Relaxed structures from a DFT study of these cases:
- a Ga dangling bond (backed by three N) with added F near the interface of Al2O3 on Al0.25Ga0.75N(0001)
- a Ga dangling bond (backed by three N) near the interface of Al2O3 on Al0.25Ga0.75N(0001)

They can include metastable forms and reference structures, such as a clean host or a free molecule. Learned potentials proposed many of the starting structures, and made any amorphous part.

A periodic cell (Al71FGa56H4N75O79, net moment 1 μB), relaxed in HSE06:
286
Lattice="11.4785 0 0 -0.4415 11.47 0 -0.3357 -0.4538 23.5157" pbc="T T T"
N 5.574 3.183 0.022
N 2.531 4.046 0.041
N 0.768 10.075 0.001
N 0.313 1.679 0.122
N 10.945 4.795 0.113
N 7.839 5.491 0.069
N 8.713 2.397 0.152
N 4.716 6.287 0.194
N 6.926 8.588 0.178
N 3.975 9.299 0.182
N 6.539 0.158 0.298
N 1.733 7.093 0.273
N 10.036 7.841 0.321
N 9.113 10.918 0.323
Ga 2.128 2.233 0.561
Ga 2.555 10.548 0.609
Al 5.187 1.459 0.665
Ga 10.466 3.006 0.749
Ga 7.343 3.718 0.686
Ga 4.311 4.463 0.745
Ga 1.22 5.265 0.786
Ga 9.567 6 0.808
Ga 6.539 6.763 0.778
Al 3.491 7.569 0.83
Ga 0.348 8.353 0.848
Al 5.664 9.829 0.839
Ga 10.959 11.342 0.79
Al 8.282 0.715 0.88
Ga 8.666 9.091 0.898
N 2.098 2.255 2.495
N 2.549 10.55 2.52
N 5.138 1.381 2.637
N 10.506 2.967 2.704
N 7.379 3.717 2.688
N 4.309 4.487 2.712
N 1.232 5.309 2.744
N 6.518 6.8 2.735
N 3.4 7.549 2.722
N 5.654 9.89 2.733
N 10.964 11.378 2.74
N 8.228 0.681 2.759
Al 3.339 0.893 2.849
N 9.602 6.012 2.763
N 0.384 8.306 2.789
N 8.722 9.094 2.816
Al 6.484 0.179 3.333
Ga 0.392 1.711 3.345
Ga 5.615 3.185 3.313
Ga 2.538 3.97 3.307
Ga 4.747 6.279 3.347
Ga 3.858 9.363 3.314
Ga 8.729 2.475 3.353
Ga 10.945 4.746 3.374
Ga 7.823 5.5 3.354
Al 1.677 7.046 3.365
Ga 10.065 7.806 3.382
Ga 6.948 8.583 3.403
Ga 0.836 10.118 3.39
Ga 9.173 10.895 3.385
F 2.448 0.619 4.291
N 6.533 0.189 5.241
N 0.314 1.746 5.331
N 8.779 2.482 5.316
N 5.656 3.229 5.277
N 2.542 3.956 5.279
N 10.926 4.711 5.34
N 7.81 5.555 5.31
N 4.787 6.317 5.309
N 1.664 7.034 5.27
N 10.027 7.837 5.335
N 3.817 9.423 5.284
N 9.185 10.842 5.342
N 6.977 8.574 5.357
N 0.827 10.098 5.363
Ga 8.308 0.679 5.927
Ga 7.425 3.753 5.919
Ga 4.311 4.504 5.894
Ga 1.226 5.254 5.944
Ga 9.604 6.03 5.922
Al 6.524 6.813 5.909
Ga 3.424 7.596 5.909
Ga 0.338 8.319 5.946
Al 8.732 9.09 5.93
Ga 5.616 9.882 5.919
Ga -0.073 -0.076 5.964
N 3.506 0.954 6.036
Ga 5.314 1.479 6.005
Al 10.498 2.965 5.955
Al 2.529 10.61 6.034
Ga 2.054 2.247 6.076
N 4.265 4.493 7.84
N 6.533 6.809 7.799
N 8.752 9.101 7.829
N -0.051 -0.047 7.933
N 8.294 0.705 7.89
N 10.491 2.91 7.87
N 7.439 3.711 7.875
N 1.255 5.232 7.928
N 9.619 6.012 7.865
N 3.436 7.621 7.869
N 0.339 8.307 7.899
N 5.58 9.881 7.872
N 2.548 10.552 7.93
N 5.22 1.462 7.96
N 2.021 2.266 8.043
Ga 4.758 6.299 8.418
Ga 6.961 8.62 8.44
Ga 3.396 0.919 8.512
Al 8.745 2.455 8.468
Ga 5.638 3.264 8.483
Al 2.57 3.992 8.528
Ga 10.911 4.721 8.51
Ga 7.845 5.53 8.472
Ga 1.679 7.057 8.513
Ga 10.053 7.79 8.511
Al 3.864 9.361 8.512
Ga 9.202 10.886 8.505
Ga 6.529 0.178 8.55
Al 0.308 1.692 8.588
Ga 0.789 10.08 8.579
N 4.772 6.281 10.341
N 8.776 2.477 10.352
N 5.609 3.286 10.411
N 2.66 3.998 10.43
N 7.814 5.542 10.421
N 6.943 8.699 10.377
N 3.868 9.406 10.401
N 6.478 0.201 10.506
N 3.372 0.893 10.498
N 0.293 1.679 10.532
N 10.878 4.702 10.484
N 1.695 7.032 10.491
N 10.062 7.76 10.459
N 0.842 10.041 10.537
N 9.218 10.883 10.454
Ga 7.412 3.724 10.935
Ga 1.232 5.208 10.91
Ga 5.128 1.516 11.035
Al 4.388 4.573 11.014
Ga 6.507 6.87 10.963
Ga 3.497 7.593 10.989
Ga 8.751 9.108 11.004
Al 5.605 9.903 11.015
Ga 8.297 0.693 11.075
Ga 2.087 2.232 11.07
Al 10.455 2.938 11.058
Al 2.556 10.602 11.121
Ga -0.064 -0.183 11.21
Ga 9.54 6.014 11.176
Ga 0.338 8.254 11.16
H 8.377 0.738 12.613
O 1.151 4.992 12.737
O 6.604 7.35 12.729
O 7.343 3.37 12.764
O 4.747 4.768 12.773
O 3.88 7.474 12.789
O 9.074 8.962 12.828
O 5.343 9.902 12.751
O 4.744 2.025 12.857
O 10.406 2.982 12.883
O 2.593 10.785 12.92
O 1.88 2.428 13
O 9.004 6.114 13.01
O -0.246 10.73 13.013
O 0.235 7.873 13.06
Al 5.696 3.383 13.636
Al 8.162 7.65 13.561
Al 0.518 3.555 13.672
Al 5.327 8.289 13.705
Al 8.762 2.846 13.76
Al 3.996 6.038 13.816
Al 0.833 6.372 13.8
Al 4.167 10.729 13.843
Al 3.331 2.158 13.989
Al 10.578 9.194 13.955
Al 1.144 11.152 14.2
O 8.697 1.279 14.638
O -0.371 5.364 14.61
O 2.41 6.168 14.66
O 5.548 0.396 14.822
Al 9.329 5.706 14.796
O 6.972 8.56 14.759
O 4.153 3.525 14.853
O 5.11 6.779 14.926
O 4.242 9.3 14.874
O 3.106 0.686 15.003
O 9.594 7.603 14.992
O 0.448 0.798 15.079
O 6.697 2.907 15.09
O 9.029 3.955 15.059
O 0.753 9.645 15.13
O 9.483 10.193 15.126
Al 10.175 0.444 15.269
Al 7.049 1.082 15.44
O 0.84 3.354 15.406
O 7.526 5.851 15.534
Al 8.012 9.541 15.844
Al 6.519 7.239 16.012
Al 7.505 4.137 16.183
Al -0.125 4.741 16.331
Al 4.517 0.75 16.357
Al 2.352 6.343 16.428
O 7.275 11.008 16.408
Al 0.552 1.932 16.563
Al 4.356 3.852 16.592
Al 4.031 9.022 16.56
O 2.516 8.093 16.743
O 10.315 1.282 16.79
O 9.743 5.693 16.828
Al 0.989 9.105 16.775
O 0.737 6.138 16.875
Al 9.647 7.473 16.908
O 6.153 1.33 17.038
O 7.99 8.172 16.983
O 3.817 2.26 17.141
O 5.934 4.412 17.227
O 5.317 7.949 17.224
O 3.264 5.102 17.291
O 10.808 8.774 17.303
O 3.953 10.655 17.298
O -0.205 3.412 17.556
O 8.491 3.702 17.669
Al 7.167 0.283 17.929
O 1.507 1.334 18.009
Al 9.609 2.384 17.955
O 1.57 9.806 18.357
O 8.484 1.108 18.65
Al 9.077 5.245 18.557
Al 3.268 2.235 18.819
O 9.725 7.127 18.868
Al 5.079 7.582 18.944
Al 5.893 4.546 19.045
Al 10.263 9.197 18.978
Al 1.513 -0.088 19.095
O 5.901 10.704 19.082
O 2.108 3.592 19.24
Al 2.933 5.229 19.227
O 8.674 10.027 19.201
Al 4.085 10.568 19.202
O -0.639 10.913 19.184
Al 0.268 3.364 19.335
O 4.659 5.918 19.279
O 1.682 6.564 19.342
O 3.749 8.726 19.265
O 3.4 0.524 19.465
O 10.551 2.059 19.482
O 4.791 3.194 19.523
O 10.635 4.846 19.491
Al 1.946 8.364 19.508
Al 9.84 0.387 19.559
O 7.529 5.118 19.573
Al -0.185 6.572 19.687
Al 7.105 9.607 19.721
O 6.51 8.011 19.796
O 0.12 8.429 19.949
O 1.584 -0.352 20.999
O 3.053 5.066 21.141
O 6.706 1.991 21.218
O 0.531 3.533 21.205
O 3.989 10.527 21.167
O 9.28 0.521 21.287
O 2.051 8.587 21.321
O 3.4 2.204 21.403
Al 5.223 2.853 21.403
O 5.792 4.671 21.413
Al 3.185 0.371 21.507
O 8.926 3.76 21.475
Al 7.585 5.037 21.512
O 10.812 6.285 21.452
O 7.219 9.674 21.492
O 8.014 6.83 21.603
O 4.841 7.537 21.562
O 9.99 9.184 21.587
Al 0.457 9.505 21.583
Al 2.239 3.581 21.678
Al 10.581 4.465 21.713
Al 6.63 7.983 21.747
Al 8.321 2.031 21.771
Al 4.475 5.806 21.845
Al 3.688 8.9 21.84
Al 9.62 7.452 22.01
Al 8.733 10.387 22.02
H -0.107 1.184 22.623
H 6.25 -0.327 22.79
H 1.366 6.666 22.77
N 3.146 0.43 23.504

A periodic cell (Al71FGa56H4N75O79, net moment 1 μB), relaxed in HSE06:
286
Lattice="11.4785 0 0 -0.4415 11.47 0 -0.3357 -0.4538 23.5157" pbc="T T T"
N 5.583 3.186 0.005
N 0.794 10.077 0.035
N 8.726 2.394 0.14
N 2.531 3.987 0.116
N 10.952 4.792 0.108
N 7.845 5.492 0.059
N 0.361 1.678 0.198
N 4.716 6.278 0.196
N 6.926 8.584 0.177
N 3.959 9.309 0.224
N 6.557 0.144 0.274
N 1.739 7.068 0.271
N 10.04 7.838 0.314
N 9.125 10.913 0.314
Al 5.209 1.451 0.657
Ga 2.189 2.166 0.71
Ga 10.476 3.005 0.74
Ga 7.352 3.717 0.67
Ga 2.567 10.589 0.703
Ga 4.322 4.454 0.755
Ga 1.223 5.244 0.801
Ga 9.572 5.997 0.799
Ga 6.54 6.758 0.773
Al 3.492 7.561 0.835
Ga 0.356 8.339 0.834
Al 5.668 9.827 0.844
Ga 10.963 11.332 0.798
Al 8.294 0.71 0.863
Ga 8.67 9.089 0.89
N 5.235 1.398 2.575
N 2.549 10.618 2.641
N 8.26 0.677 2.74
N 2.171 2.137 2.71
N 10.51 2.974 2.69
N 7.395 3.729 2.67
N 4.307 4.474 2.721
N 6.517 6.793 2.73
N 3.4 7.54 2.721
N 5.66 9.884 2.732
N 10.959 11.37 2.743
N 1.239 5.283 2.758
N 9.607 6.011 2.755
N 0.39 8.289 2.771
N 8.726 9.088 2.807
Al 3.517 0.876 3.162
Al 6.524 0.173 3.315
Ga 0.356 1.702 3.347
Ga 8.726 2.474 3.334
Ga 5.64 3.182 3.293
Ga 2.546 3.951 3.338
Ga 7.827 5.501 3.348
Ga 4.749 6.268 3.348
Ga 3.868 9.347 3.34
Ga 10.94 4.746 3.374
Al 1.683 7.035 3.359
Ga 10.068 7.803 3.372
Ga 6.953 8.574 3.397
Ga 0.818 10.098 3.371
Ga 9.176 10.886 3.387
N 3.912 0.546 4.952
N 6.604 0.146 5.222
N 0.164 1.793 5.29
N 8.717 2.49 5.297
N 5.631 3.218 5.261
N 2.517 3.99 5.305
N 10.904 4.727 5.343
N 7.802 5.548 5.305
N 4.792 6.28 5.309
N 1.664 7.04 5.261
N 10.03 7.838 5.324
N 6.997 8.551 5.348
N 3.861 9.31 5.292
N 0.831 10.085 5.304
N 9.204 10.837 5.341
Ga 8.327 0.671 5.922
Ga 5.3 1.426 5.894
Al 10.389 3.001 5.942
Ga 7.383 3.753 5.913
Ga 4.308 4.489 5.906
Ga 9.584 6.046 5.921
Al 6.523 6.804 5.904
Ga 3.436 7.549 5.92
Ga 0.341 8.331 5.921
Al 8.74 9.091 5.922
Ga 5.636 9.853 5.899
Al 2.585 10.594 5.916
Ga -0.049 -0.069 5.953
Ga 1.189 5.315 5.955
F 2.21 0.726 6.242
Ga 1.726 2.5 6.15
N 5.134 1.453 7.831
N 4.254 4.503 7.846
N 6.529 6.813 7.795
N 8.755 9.109 7.822
N -0.052 -0.027 7.924
N 8.278 0.714 7.884
N 10.462 2.928 7.861
N 7.412 3.71 7.869
N 1.234 5.261 7.933
N 9.605 6.025 7.865
N 3.435 7.61 7.876
N 0.342 8.33 7.877
N 5.592 9.875 7.853
N 2.604 10.56 7.861
N 1.98 2.35 8.07
Ga 5.605 3.24 8.446
Ga 4.762 6.302 8.424
Ga 6.967 8.626 8.433
Ga 6.487 0.191 8.493
Ga 3.35 0.929 8.482
Al 8.72 2.46 8.466
Ga 10.892 4.736 8.514
Ga 7.831 5.531 8.47
Ga 1.673 7.083 8.516
Ga 10.057 7.806 8.503
Al 3.876 9.361 8.486
Ga 0.822 10.106 8.53
Ga 9.199 10.895 8.495
Al 0.276 1.711 8.604
Al 2.564 4.047 8.557
N 8.763 2.482 10.348
N 4.771 6.288 10.344
N 5.592 3.28 10.38
N 2.653 4.024 10.447
N 7.805 5.545 10.419
N 6.94 8.708 10.37
N 3.861 9.414 10.382
N 9.21 10.894 10.446
N 6.448 0.215 10.455
N 3.35 0.91 10.466
N 0.277 1.693 10.535
N 10.867 4.71 10.485
N 1.688 7.047 10.491
N 10.06 7.77 10.453
N 0.844 10.057 10.503
Ga 7.393 3.727 10.922
Ga 1.218 5.227 10.917
Ga 5.107 1.521 11.02
Al 4.388 4.579 11.012
Ga 6.504 6.881 10.961
Ga 3.494 7.605 10.983
Ga 8.746 9.118 10.999
Al 5.595 9.915 10.993
Ga 8.271 0.695 11.053
Ga 2.074 2.25 11.065
Al 10.437 2.949 11.063
Al 2.552 10.613 11.1
Ga -0.067 -0.178 11.193
Ga 9.531 6.024 11.175
Ga 0.335 8.273 11.151
H 8.3 0.714 12.593
O 1.137 4.999 12.739
O 6.605 7.362 12.725
O 5.339 9.917 12.733
O 4.734 2.027 12.842
O 7.33 3.374 12.753
O 4.747 4.772 12.772
O 3.88 7.485 12.782
O 9.074 8.967 12.822
O 10.393 2.991 12.883
O 2.592 10.797 12.899
O 1.874 2.435 12.995
O 9.001 6.121 13.01
O -0.242 10.729 12.995
O 0.233 7.881 13.054
Al 5.69 3.383 13.634
Al 8.162 7.658 13.559
Al 0.508 3.561 13.672
Al 5.328 8.303 13.697
Al 8.745 2.858 13.761
Al 3.997 6.05 13.809
Al 0.83 6.381 13.801
Al 4.163 10.742 13.832
Al 10.579 9.199 13.947
Al 3.324 2.159 13.983
Al 1.143 11.155 14.189
O 8.696 1.281 14.621
O -0.373 5.373 14.615
O 2.41 6.173 14.656
O 5.549 0.406 14.814
Al 9.326 5.713 14.799
O 6.973 8.568 14.756
O 4.157 3.517 14.852
O 5.11 6.791 14.918
O 4.245 9.313 14.865
O 3.107 0.681 14.989
O 9.589 7.608 14.992
O 0.447 0.804 15.065
O 6.705 2.91 15.083
O 9.025 3.963 15.059
O 0.752 9.651 15.124
O 9.486 10.199 15.117
Al 10.174 0.451 15.257
Al 7.052 1.082 15.434
O 0.838 3.358 15.404
O 7.522 5.855 15.539
Al 8.017 9.545 15.84
Al 6.516 7.246 16.009
Al 7.504 4.14 16.188
Al -0.124 4.744 16.334
Al 4.521 0.751 16.353
Al 2.357 6.343 16.427
O 7.278 11.012 16.403
Al 0.551 1.932 16.558
Al 4.357 3.851 16.593
Al 4.031 9.026 16.552
O 2.516 8.096 16.731
O 10.314 1.286 16.779
O 9.744 5.696 16.828
Al 0.99 9.108 16.771
O 0.743 6.136 16.884
Al 9.644 7.475 16.912
O 6.157 1.332 17.033
O 7.988 8.179 16.983
O 3.819 2.257 17.137
O 5.934 4.409 17.234
O 5.312 7.948 17.221
O 3.273 5.106 17.288
O 10.809 8.774 17.3
O 3.956 10.657 17.294
O -0.207 3.412 17.555
O 8.495 3.702 17.669
Al 7.169 0.284 17.927
O 1.508 1.327 18
Al 9.614 2.385 17.953
O 1.57 9.804 18.356
O 8.49 1.104 18.645
Al 9.082 5.244 18.559
Al 3.264 2.231 18.815
O 9.729 7.12 18.867
Al 5.068 7.58 18.942
Al 10.277 9.201 18.977
Al 1.519 -0.089 19.095
Al 5.89 4.545 19.055
O 5.904 10.702 19.081
O 2.104 3.589 19.214
Al 2.928 5.215 19.241
O 8.682 10.019 19.207
Al 4.085 10.566 19.205
O -0.634 10.917 19.18
Al 0.277 3.36 19.335
O 4.648 5.917 19.297
O 3.743 8.728 19.259
O 1.69 6.559 19.356
O 3.398 0.52 19.465
O 10.555 2.059 19.48
O 4.783 3.194 19.526
O 10.643 4.841 19.497
Al 1.947 8.363 19.516
Al 9.846 0.387 19.558
O 7.53 5.12 19.57
Al -0.179 6.57 19.687
Al 7.108 9.6 19.717
O 6.495 8.009 19.8
O 0.125 8.425 19.947
O 1.583 -0.354 21.007
O 6.714 2.002 21.205
O 0.544 3.523 21.215
O 3.045 5.03 21.171
O 3.984 10.523 21.175
O 9.285 0.52 21.282
O 2.05 8.582 21.333
O 3.399 2.195 21.414
Al 5.224 2.854 21.406
O 5.794 4.677 21.404
Al 3.181 0.367 21.528
O 8.933 3.763 21.469
Al 7.589 5.04 21.507
O 10.817 6.285 21.452
O 7.231 9.667 21.487
O 8.016 6.834 21.596
O 4.827 7.544 21.583
O 10.013 9.185 21.598
Al 0.471 9.507 21.607
Al 2.238 3.547 21.744
Al 10.59 4.463 21.706
Al 6.625 7.982 21.747
Al 8.328 2.033 21.76
Al 4.47 5.803 21.844
Al 3.676 8.909 21.877
Al 9.624 7.452 22.003
Al 8.745 10.385 22.011
H 0.021 1.204 22.694
H 6.273 -0.359 22.768
H 1.373 6.632 22.768
N 3.163 0.421 23.513

A periodic cell (Al71FGa56H4N75O79, charge -1), relaxed in HSE06:
286
Lattice="11.4785 0 0 -0.4415 11.47 0 -0.3357 -0.4538 23.5157" pbc="T T T"
N 5.571 3.189 0.019
N 0.794 10.091 0.046
N 8.714 2.401 0.142
N 2.525 4.004 0.108
N 10.945 4.802 0.106
N 7.836 5.5 0.062
N 0.349 1.687 0.182
N 4.706 6.296 0.203
N 6.913 8.597 0.183
N 3.944 9.331 0.245
N 6.534 0.162 0.301
N 1.735 7.081 0.268
N 10.03 7.848 0.312
N 9.107 10.923 0.316
Al 5.177 1.463 0.706
Ga 2.176 2.183 0.712
Ga 10.467 3.012 0.741
Ga 7.343 3.723 0.686
Ga 2.56 10.626 0.748
Ga 4.313 4.468 0.766
Ga 1.217 5.257 0.803
Ga 9.565 6.005 0.807
Ga 6.532 6.769 0.784
Ga 0.349 8.346 0.835
Ga 10.95 11.344 0.796
Al 8.278 0.72 0.877
Al 3.481 7.58 0.852
Ga 8.66 9.097 0.898
Al 5.656 9.84 0.865
N 5.188 1.407 2.631
N 2.147 2.176 2.672
N 10.498 2.983 2.681
N 7.39 3.734 2.678
N 4.309 4.497 2.72
N 1.232 5.302 2.749
N 6.513 6.806 2.735
N 3.389 7.57 2.735
N 5.647 9.897 2.747
N 2.542 10.674 2.693
N 10.94 11.373 2.727
N 8.238 0.687 2.751
N 9.6 6.017 2.756
N 0.38 8.287 2.761
N 8.714 9.094 2.81
Al 6.499 0.19 3.336
Al 3.459 0.943 3.3
Ga 0.352 1.707 3.335
Ga 8.727 2.481 3.35
Ga 5.632 3.199 3.316
Ga 2.542 3.974 3.342
Ga 10.941 4.75 3.377
Ga 7.822 5.508 3.358
Ga 4.741 6.292 3.358
Al 1.673 7.044 3.374
Ga 10.059 7.809 3.381
Ga 6.942 8.588 3.411
Ga 3.846 9.385 3.367
Ga 0.797 10.1 3.37
Ga 9.162 10.894 3.394
N 6.533 0.18 5.236
N 3.495 0.943 5.16
N 0.261 1.77 5.254
N 8.764 2.486 5.309
N 5.649 3.237 5.273
N 2.544 3.995 5.29
N 10.916 4.723 5.337
N 7.801 5.551 5.311
N 4.786 6.329 5.313
N 1.663 7.023 5.271
N 10.011 7.83 5.33
N 3.809 9.415 5.314
N 0.783 10.038 5.269
N 9.158 10.839 5.341
N 6.974 8.569 5.359
Ga 8.287 0.681 5.926
Ga 5.188 1.441 5.878
Ga 2.098 2.196 5.93
Al 10.49 2.969 5.929
Ga 7.408 3.742 5.917
Ga 4.313 4.515 5.891
Ga 9.593 6.03 5.922
Al 6.522 6.813 5.91
Ga 3.417 7.606 5.922
Ga 0.334 8.307 5.921
Al 8.725 9.091 5.933
Ga 5.607 9.88 5.919
Ga -0.083 -0.083 5.959
Ga 1.221 5.253 5.952
Al 2.484 10.697 5.961
F 1.743 0.41 6.657
N 5.154 1.445 7.845
N 4.28 4.504 7.837
N 6.538 6.803 7.801
N 8.747 9.091 7.834
N 8.266 0.708 7.89
N 10.494 2.91 7.851
N 7.435 3.701 7.873
N 1.251 5.248 7.934
N 9.619 6.013 7.867
N 3.446 7.604 7.881
N 0.347 8.318 7.883
N 5.604 9.864 7.873
N 2.642 10.529 7.925
N 11.338 -0.072 7.977
N 2.071 2.316 7.997
Ga 5.622 3.229 8.435
Ga 4.768 6.291 8.418
Ga 6.97 8.61 8.441
Ga 6.486 0.191 8.498
Ga 3.38 0.916 8.508
Al 0.336 1.688 8.532
Al 8.749 2.447 8.454
Al 2.582 4.011 8.509
Ga 10.913 4.717 8.497
Ga 7.844 5.521 8.466
Ga 1.68 7.068 8.508
Ga 10.063 7.798 8.502
Al 3.897 9.339 8.512
Ga 0.816 10.105 8.538
Ga 9.158 10.88 8.527
N 8.777 2.473 10.343
N 4.779 6.277 10.345
N 5.606 3.269 10.38
N 2.663 4.007 10.425
N 7.815 5.536 10.42
N 6.946 8.691 10.382
N 3.877 9.393 10.41
N 6.457 0.203 10.471
N 3.37 0.893 10.496
N 0.303 1.685 10.504
N 10.878 4.7 10.478
N 1.696 7.034 10.493
N 10.065 7.761 10.458
N 0.85 10.044 10.519
N 9.194 10.884 10.484
Ga 7.407 3.716 10.913
Ga 1.232 5.208 10.899
Ga 5.122 1.512 11.025
Ga 2.088 2.238 11.046
Al 10.46 2.932 11.037
Al 4.393 4.564 10.997
Ga 6.51 6.865 10.962
Ga 3.5 7.586 10.987
Ga 8.749 9.103 11.009
Al 5.607 9.902 11.002
Ga 8.272 0.696 11.063
Ga 0.343 8.261 11.146
Al 2.561 10.597 11.107
Ga -0.062 -0.18 11.176
Ga 9.542 6.01 11.166
H 8.288 0.768 12.604
O 1.138 4.986 12.732
O 6.607 7.339 12.733
O 5.357 9.899 12.747
O 7.342 3.378 12.755
O 4.747 4.761 12.764
O 3.882 7.467 12.792
O 9.075 8.957 12.834
O 4.751 2.023 12.855
O 10.409 2.973 12.871
O 2.602 10.785 12.916
O 1.886 2.424 12.991
O 9.01 6.112 13.01
O -0.24 10.732 12.997
O 0.237 7.877 13.06
Al 5.7 3.385 13.627
Al 8.165 7.643 13.561
Al 8.762 2.847 13.744
Al 0.525 3.537 13.657
Al 5.329 8.281 13.699
Al 3.996 6.028 13.812
Al 0.83 6.37 13.79
Al 4.177 10.721 13.832
Al 10.583 9.203 13.939
Al 3.336 2.159 13.98
Al 1.147 11.157 14.186
O 8.697 1.281 14.632
O -0.372 5.382 14.622
O 2.406 6.163 14.658
O 5.546 0.392 14.819
Al 9.329 5.705 14.796
O 6.97 8.554 14.761
O 4.153 3.528 14.852
O 5.108 6.769 14.927
O 4.248 9.296 14.871
O 3.101 0.696 15.003
O 9.581 7.6 15
O 0.445 0.803 15.064
O 6.694 2.906 15.088
O 9.026 3.953 15.051
O 0.755 9.656 15.13
O 9.486 10.193 15.12
Al 10.175 0.445 15.259
Al 7.048 1.08 15.432
O 0.833 3.354 15.397
O 7.523 5.846 15.542
Al 8.017 9.534 15.838
Al 6.514 7.235 16.013
Al 7.504 4.132 16.184
Al -0.124 4.74 16.33
Al 4.513 0.75 16.353
Al 2.352 6.339 16.427
O 7.275 11.002 16.401
Al 0.552 1.929 16.555
Al 4.358 3.854 16.593
Al 4.027 9.021 16.558
O 2.51 8.093 16.733
O 10.316 1.277 16.782
O 9.743 5.689 16.832
Al 0.989 9.11 16.774
O 0.745 6.122 16.899
Al 9.64 7.469 16.912
O 6.155 1.325 17.033
O 7.984 8.173 16.989
O 3.823 2.261 17.144
O 5.935 4.409 17.237
O 5.31 7.944 17.224
O 3.274 5.109 17.291
O 10.808 8.77 17.302
O 3.951 10.655 17.295
O -0.209 3.407 17.551
O 8.493 3.697 17.668
Al 7.168 0.277 17.923
Al 9.615 2.381 17.949
O 1.504 1.326 17.997
O 1.564 9.805 18.359
O 8.488 1.1 18.641
Al 9.078 5.24 18.559
Al 3.272 2.238 18.824
O 9.724 7.122 18.867
Al 5.062 7.583 18.945
Al 10.274 9.202 18.978
Al 1.517 -0.085 19.097
Al 5.887 4.548 19.058
O 5.9 10.701 19.081
O 2.102 3.592 19.212
Al 2.926 5.219 19.243
O 8.678 10.017 19.207
Al 4.08 10.568 19.209
O -0.638 10.918 19.181
Al 0.273 3.363 19.333
O 4.646 5.921 19.297
O 3.737 8.731 19.253
O 1.687 6.563 19.362
O 3.396 0.524 19.463
O 10.552 2.06 19.48
O 4.781 3.2 19.532
O 10.641 4.843 19.491
Al 1.942 8.367 19.523
Al 9.841 0.388 19.56
O 7.527 5.12 19.572
Al -0.184 6.572 19.687
Al 7.104 9.6 19.72
O 6.487 8.012 19.806
O 0.119 8.426 19.951
O 1.58 -0.347 21.007
O 6.705 2.011 21.207
O 0.539 3.532 21.211
O 3.042 5.038 21.169
O 3.977 10.527 21.178
O 9.275 0.525 21.281
O 2.045 8.591 21.338
O 3.393 2.202 21.41
Al 5.217 2.861 21.427
O 5.785 4.687 21.413
O 10.803 6.288 21.447
Al 3.176 0.374 21.542
O 8.926 3.768 21.47
Al 7.581 5.046 21.519
O 7.225 9.673 21.488
O 8.005 6.844 21.599
O 4.812 7.558 21.589
O 10.009 9.196 21.603
Al 0.469 9.518 21.622
Al 2.232 3.557 21.746
Al 10.583 4.468 21.712
Al 8.318 2.039 21.768
Al 6.613 7.992 21.758
Al 4.46 5.814 21.856
Al 3.664 8.923 21.901
Al 9.615 7.46 22.005
Al 8.735 10.393 22.018
H 0.005 1.212 22.679
H 6.235 -0.327 22.795
H 1.38 6.646 22.765
N 3.153 0.435 23.513
